Relaxed surfaces of Mn2CoAl (F-43m)

Miller indices refer to the conventional cell with roughly a = 5.7 Å. A slab's termination, or an adsorbate's site, needn't be the most stable one. Unless it was free, the lattice is the bulk crystal's, which may come from another functional.

A (110) slab with H added as an adsorbate (10 Al, 10 Co, 1 H and 20 Mn atoms, net moment 15.1 μB), relaxed in r2SCAN with the first 24 atoms held:
41
Lattice="4.1278 5.8375 0 -4.1278 5.8375 0 0 0 22.5355" pbc="T T F"
Mn 0 0.026 5.781
Al -2.064 4.318 5.799
Al 2.064 4.318 5.799
Mn 0 5.864 5.781
Co 0 2.965 5.934
Mn -2.064 7.319 5.882
Mn 2.064 7.319 5.882
Co 0 8.802 5.934
Al 0 1.438 7.942
Mn -2.064 2.921 7.949
Mn 2.064 2.921 7.949
Mn 0 4.389 7.946
Co -2.064 5.82 7.94
Co 2.064 5.82 7.94
Al 0 7.276 7.942
Mn 0 10.227 7.946
Co 0 2.917 10.018
Al -2.064 4.38 10.018
Al 2.064 4.38 10.018
Mn 0 5.834 10.018
Mn -2.064 7.282 10.018
Mn 2.064 7.282 10.018
Co 0 8.754 10.018
Mn 0 11.671 10.018
Al -0.002 1.451 12.058
Mn 2.061 2.92 12.087
Mn -0.002 4.39 12.096
Co -2.073 5.824 12.096
Co 2.065 5.828 12.106
Al -0.004 7.273 12.092
Mn 2.06 8.76 12.088
Mn -0.002 10.231 12.091
Co -0.014 2.945 14.097
Co -0.012 8.793 14.094
Mn -0.002 0.011 14.197
Al -2.062 4.315 14.239
Al 2.053 4.302 14.24
Mn 0.005 5.861 14.242
Mn -2.045 7.305 14.163
Mn 2.058 7.307 14.185
H -0.397 1.621 15.088

A (110) slab with H added as an adsorbate (10 Al, 10 Co, 1 H and 20 Mn atoms, net moment 15.2 μB), relaxed in r2SCAN with the first 24 atoms held:
41
Lattice="4.1278 5.8375 0 -4.1278 5.8375 0 0 0 22.5355" pbc="T T F"
Mn 0 0.026 5.781
Al -2.064 4.318 5.799
Al 2.064 4.318 5.799
Mn 0 5.864 5.781
Co 0 2.965 5.934
Mn -2.064 7.319 5.882
Mn 2.064 7.319 5.882
Co 0 8.802 5.934
Al 0 1.438 7.942
Mn -2.064 2.921 7.949
Mn 2.064 2.921 7.949
Mn 0 4.389 7.946
Co -2.064 5.82 7.94
Co 2.064 5.82 7.94
Al 0 7.276 7.942
Mn 0 10.227 7.946
Co 0 2.917 10.018
Al -2.064 4.38 10.018
Al 2.064 4.38 10.018
Mn 0 5.834 10.018
Mn -2.064 7.282 10.018
Mn 2.064 7.282 10.018
Co 0 8.754 10.018
Mn 0 11.671 10.018
Al 0 1.455 12.054
Mn -2.066 2.921 12.092
Mn 2.066 2.921 12.092
Mn 0 4.394 12.088
Co -2.072 5.828 12.106
Co 2.072 5.828 12.106
Al 0 7.27 12.09
Mn 0 10.227 12.084
Co 0 2.964 14.092
Co 0 8.786 14.092
Mn 0 5.856 14.238
Mn -2.075 7.3 14.205
Mn 2.075 7.3 14.205
Mn 0 11.654 14.16
Al -2.059 4.308 14.251
Al 2.059 4.308 14.251
H 0 1.577 15.068

A (110) slab with S added as an adsorbate (10 Al, 10 Co, 20 Mn and 1 S atoms, net moment 14.7 μB), relaxed in r2SCAN with the first 24 atoms held:
41
Lattice="4.1278 5.8375 0 -4.1278 5.8375 0 0 0 22.5355" pbc="T T F"
Mn 0 0.026 5.781
Al -2.064 4.318 5.799
Al 2.064 4.318 5.799
Mn 0 5.864 5.781
Co 0 2.965 5.934
Mn -2.064 7.319 5.882
Mn 2.064 7.319 5.882
Co 0 8.802 5.934
Al 0 1.438 7.942
Mn -2.064 2.921 7.949
Mn 2.064 2.921 7.949
Mn 0 4.389 7.946
Co -2.064 5.82 7.94
Co 2.064 5.82 7.94
Al 0 7.276 7.942
Mn 0 10.227 7.946
Co 0 2.917 10.018
Al -2.064 4.38 10.018
Al 2.064 4.38 10.018
Mn 0 5.834 10.018
Mn -2.064 7.282 10.018
Mn 2.064 7.282 10.018
Co 0 8.754 10.018
Mn 0 11.671 10.018
Al -0.002 1.436 12.055
Mn -2.052 2.912 12.094
Mn 2.047 2.911 12.095
Mn -0.002 4.423 12.084
Co -2.075 5.846 12.123
Co 2.071 5.845 12.123
Al -0.002 7.279 12.081
Mn -0.001 10.216 12.063
Co -0.006 2.97 14.058
Co -0.005 8.782 14.068
Al -2.056 4.313 14.21
Al 2.046 4.313 14.21
Mn -0.005 5.909 14.248
Mn -0.005 11.594 14.168
Mn -2.108 7.318 14.307
Mn 2.097 7.317 14.305
S -0.006 1.548 15.751

A (100) slab (4 Al, 4 Co and 8 Mn atoms, net moment 6.2 μB), relaxed in r2SCAN with the first 8 atoms held:
16
Lattice="4.1278 0 0 0 4.1278 0 0 0 24.4957" pbc="T T F"
Co 0 0 10.059
Mn 2.064 2.064 10.059
Mn 2.064 0 11.518
Al 0 2.064 11.518
Mn 0 0 12.978
Co 2.064 2.064 12.978
Al 2.064 0 14.437
Mn 0 2.064 14.437
Mn 0 0 6.853
Co 2.064 2.064 7.143
Al 2.064 0 8.546
Mn 0 2.064 8.519
Mn 2.064 2.064 15.908
Co 0 0 15.957
Al 0 2.064 17.379
Mn 2.064 0 17.46

A (111) slab (8 Al, 8 Co and 16 Mn atoms, net moment 12.4 μB), relaxed in r2SCAN with the first 14 atoms held:
32
Lattice="4.1278 0 0 0 7.1495 0 0 0 27.7612" pbc="T T F"
Al 2.064 1.192 11.353
Al 0 4.766 11.353
Co 0 0 12.195
Co 2.064 3.575 12.195
Mn 0 2.383 13.038
Mn 2.064 5.958 13.038
Mn 2.064 1.192 13.881
Mn 0 4.766 13.881
Al 0 0 14.723
Al 2.064 3.575 14.723
Co 0 2.383 15.566
Co 2.064 5.958 15.566
Mn 2.064 1.192 16.408
Mn 0 4.766 16.408
Mn 0 7.139 7.274
Al 2.064 5.569 7.942
Al 0 2.581 7.992
Co 2.064 1.104 8.673
Co 0 4.799 8.931
Mn 2.064 3.492 9.583
Mn 0 0.055 9.707
Mn 0 2.39 10.518
Mn 2.064 5.947 10.482
Mn 0 0.046 17.277
Mn 2.064 3.528 17.278
Al 2.064 5.924 18.014
Al 0 2.421 18.303
Co 2.064 1.109 18.829
Co 0 4.85 19.023
Mn 2.064 3.354 19.831
Mn 0 0.269 19.881
Mn 2.064 5.933 20.599

A (311) slab (12 Al, 12 Co and 24 Mn atoms, net moment 18.6 μB), relaxed in r2SCAN with the first 18 atoms held:
48
Lattice="4.1278 0 0 0 13.6902 0 0 0 24.8405" pbc="T T F"
Mn 2.064 0.622 10.66
Mn 0 7.467 10.66
Mn 0 4.978 11.1
Mn 2.064 11.823 11.1
Co 0 2.489 11.54
Co 2.064 9.334 11.54
Al 0 0 11.98
Al 2.064 6.845 11.98
Mn 2.064 4.356 12.42
Mn 0 11.201 12.42
Mn 2.064 1.867 12.86
Mn 0 8.712 12.86
Co 0 6.223 13.3
Co 2.064 13.068 13.3
Al 0 3.734 13.74
Al 2.064 10.579 13.74
Mn 0 1.245 14.18
Mn 2.064 8.09 14.18
Mn 0 1.664 6.887
Mn 2.064 4.459 7.439
Mn 0 11.501 7.494
Co 0 8.881 8.027
Co 2.064 2.097 8.199
Al 2.064 13.321 8.289
Al 0 6.298 8.39
Mn 2.064 10.66 8.73
Mn 0 3.674 8.777
Mn 2.064 8.105 9.285
Mn 0 1.18 9.364
Co 2.064 5.628 9.744
Co 0 12.46 9.77
Al 0 9.99 10.226
Al 2.064 3.159 10.281
Mn 2.064 5.582 14.57
Mn 0 12.425 14.573
Co 2.064 3.101 15.047
Co 0 9.944 15.083
Al 2.064 0.691 15.621
Al 0 7.515 15.616
Mn 2.064 11.817 15.899
Mn 0 4.975 16.011
Mn 0 2.417 16.525
Mn 2.064 9.292 16.452
Co 2.064 6.58 16.757
Co 0 13.507 16.755
Al 2.064 4.078 17.246
Al 0 11.161 17.217
Mn 2.064 13.285 18.163

A (210) slab (16 Al, 16 Co and 32 Mn atoms, net moment 24.9 μB), relaxed in r2SCAN:
64
Lattice="5.8375 0 0 0 13.0531 0 0 0 24.7225" pbc="T T F"
Al 1.442 2.156 7.15
Mn 4.329 2.176 7.097
Mn 5.791 0.091 7.574
Mn 3.052 7.086 7.573
Co 2.855 0.179 7.75
Co 0.023 6.691 7.879
Al 1.507 11.129 8.255
Mn 4.334 11.149 8.298
Al 4.387 4.735 8.437
Mn 1.579 4.752 8.397
Mn 5.772 9.097 8.886
Mn 2.938 2.722 9.125
Co 0.014 2.783 9.063
Co 2.853 9.186 9.053
Mn 1.424 0.727 9.685
Al 4.404 0.71 9.68
Al 1.516 7.196 9.797
Mn 4.339 7.181 9.771
Co 0 11.758 10.287
Mn 2.904 11.779 10.295
Mn 0.02 5.254 10.448
Co 2.927 5.221 10.497
Mn 1.427 9.788 10.991
Al 4.374 9.787 10.981
Al 1.455 3.279 11.097
Mn 4.397 3.279 11.085
Mn 0.003 1.308 11.668
Co 2.921 1.301 11.659
Co 5.827 7.835 11.751
Mn 2.918 7.854 11.762
Al 1.458 12.386 12.283
Mn 4.384 12.38 12.278
Mn 1.465 5.894 12.445
Al 4.377 5.888 12.439
Co 2.908 10.439 12.972
Mn 5.836 10.42 12.961
Co 0.003 3.92 13.064
Mn 2.922 3.913 13.054
Mn 1.479 1.942 13.638
Al 4.373 1.943 13.626
Al 1.455 8.487 13.742
Mn 4.346 8.487 13.732
Co 0.009 0.001 14.225
Mn 2.938 13.02 14.275
Co 2.918 6.516 14.436
Mn 5.823 6.496 14.428
Al 4.435 11.078 14.925
Al 1.486 4.511 15.043
Mn 4.343 4.494 15.037
Mn 1.42 11.093 14.951
Mn 0.019 2.5 15.597
Co 2.932 2.438 15.66
Co 5.772 9.088 15.67
Mn 2.854 9.177 15.837
Al 1.468 0.487 16.285
Mn 4.498 0.469 16.325
Mn 1.416 7.125 16.425
Al 4.425 7.145 16.468
Co 2.941 11.583 16.843
Co 5.774 5.043 16.972
Mn 2.873 5.13 17.148
Mn 0.133 11.188 17.149
Mn 1.41 3.045 17.625
Al 4.36 3.065 17.573

A (331) slab (8 Al, 8 Co and 16 Mn atoms, net moment 11.3 μB), relaxed in r2SCAN with the first 12 atoms held:
32
Lattice="4.1278 0 0 2.0639 8.9963 0 0 0 24.659" pbc="T T F"
Mn 2.064 8.049 10.488
Mn 4.128 6.629 10.823
Al 2.064 5.208 11.158
Co 4.128 3.788 11.492
Mn 2.064 2.367 11.827
Mn 4.128 0.947 12.162
Al 4.128 8.523 12.497
Co 2.064 7.102 12.832
Mn 4.128 5.682 13.167
Mn 2.064 4.261 13.501
Al 4.128 2.841 13.836
Co 2.064 1.42 14.171
Al 2.064 4.364 7.233
Co 4.128 2.849 7.518
Mn 2.064 1.409 7.793
Mn 2.064 8.905 8.073
Al 4.128 7.36 8.351
Co 2.064 6.155 8.896
Mn 4.128 4.76 9.066
Mn 2.064 3.299 9.493
Al 4.128 1.853 9.814
Co 2.064 0.445 10.136
Mn 4.128 0.03 14.512
Mn 4.128 7.596 14.842
Al 2.064 6.155 15.168
Co 4.128 4.728 15.567
Mn 2.064 3.292 15.788
Mn 4.128 1.999 16.283
Al 2.064 0.486 16.59
Co 2.064 8.135 16.8
Mn 4.128 6.729 17.162
Mn 2.064 5.124 17.542
